Relaxed structures: P21/c MoO2(010) on Pnma BaCO3(001)

4 cells of MoO2(010) on 3 of BaCO3(001), with [100] along [010]; the film is strained by −2.9% and −4.3% in the plane and +4.3% along its normal. The learned potential PET-MAD placed the film on the substrate, for up to three pairs of terminations. DFT then relaxed up to 6 Å on each side of the interface, with the rest of the substrate held and the rest of the film rigid, and the same atoms of each slab alone.

The strained slab of P21/c MoO2(010) alone (40 Mo and 80 O atoms), relaxed in r2SCAN+rVV10:
120
Lattice="5.3228 0 0 0 18.8141 0 0 0 25.92" pbc="T T F"
O 2.297 6.915 6.547
O 4.994 2.304 6.566
O 0.722 9.099 6.622
O 4.836 11.609 6.614
O 2.323 16.362 6.567
O 2.748 4.031 7.077
O 2.759 13.456 7.092
O 0.159 18.199 7.056
Mo 2.878 5.787 7.834
Mo 0.274 1.1 7.86
Mo 2.933 15.164 7.868
Mo 4.2 3.245 8.005
Mo 1.591 8.076 8.001
Mo 0.385 10.432 7.97
Mo 4.239 12.604 8.009
Mo 1.573 17.337 8.01
O 1.954 0.315 8.732
O 4.594 5.029 8.714
O 4.634 14.443 8.691
O 3.316 7.537 8.791
O 2.069 9.799 8.758
O 0.709 12.212 8.8
O 0.645 2.813 8.877
O 3.327 16.912 8.858
O 4.674 0.463 9.428
O 1.99 5.174 9.413
O 0.524 7.375 9.415
O 4.684 9.834 9.426
O 2.019 14.575 9.44
O 3.21 2.624 9.479
O 3.26 12.052 9.521
O 0.564 16.733 9.469
Mo 2.997 0.833 10.431
Mo 0.328 5.549 10.415
Mo 0.336 14.936 10.424
Mo 1.59 3.491 10.457
Mo 4.25 8.172 10.451
Mo 3.02 10.235 10.464
Mo 1.616 12.892 10.467
Mo 4.265 17.593 10.453
O 4.031 6.364 11.344
O 1.374 11.08 11.347
O 4.039 15.774 11.343
O 1.379 1.67 11.352
O 5.28 13.282 11.45
O 5.276 3.896 11.46
O 2.61 8.579 11.46
O 2.626 17.994 11.464
O 3.949 1.531 11.945
O 1.29 6.245 11.928
O 1.282 15.64 11.945
O 2.71 4.016 12.012
O 0.045 8.715 12.011
O 3.947 10.937 11.963
O 2.707 13.421 12.021
O 0.053 18.125 12.012
Mo 0.288 1.128 12.929
Mo 2.95 5.831 12.929
Mo 0.288 10.535 12.929
Mo 2.95 15.239 12.929
Mo 4.295 3.175 12.996
Mo 1.634 7.879 12.996
Mo 4.295 12.582 12.996
Mo 1.634 17.286 12.996
O 1.858 0.279 13.94
O 4.52 4.983 13.94
O 1.858 9.686 13.94
O 4.52 14.39 13.94
O 0.61 2.747 14.025
O 3.271 7.451 14.025
O 0.61 12.154 14.025
O 3.271 16.858 14.025
O 4.612 0.412 14.47
O 1.95 5.116 14.47
O 4.612 9.819 14.47
O 1.95 14.523 14.47
O 3.204 2.634 14.581
O 0.543 7.337 14.581
O 3.204 12.041 14.581
O 0.543 16.744 14.581
Mo 2.963 0.826 15.441
Mo 0.301 5.529 15.441
Mo 2.963 10.233 15.441
Mo 0.301 14.936 15.441
Mo 1.589 3.465 15.501
Mo 4.251 8.169 15.501
Mo 1.589 12.872 15.501
Mo 4.251 17.576 15.501
O 1.357 1.658 16.496
O 4.018 6.362 16.496
O 1.357 11.065 16.496
O 4.018 15.769 16.496
O 5.279 3.885 16.56
O 2.617 8.588 16.56
O 5.279 13.292 16.56
O 2.617 17.995 16.56
O 3.887 1.502 17.111
O 1.225 6.206 17.111
O 3.887 10.909 17.111
O 1.225 15.613 17.111
O 2.61 3.955 17.2
O 5.272 8.659 17.2
O 2.61 13.362 17.2
O 5.272 18.066 17.2
Mo 0.312 1.065 17.93
Mo 2.973 5.769 17.93
Mo 0.312 10.473 17.93
Mo 2.973 15.176 17.93
Mo 4.314 3.231 18.001
Mo 1.653 7.934 18.001
Mo 4.314 12.637 18.001
Mo 1.653 17.341 18.001
O 1.463 0.088 19.099
O 4.124 4.792 19.099
O 1.463 9.495 19.099
O 4.124 14.199 19.099
O 5.123 2.202 19.373
O 2.462 6.905 19.373
O 5.123 11.609 19.373
O 2.462 16.312 19.373
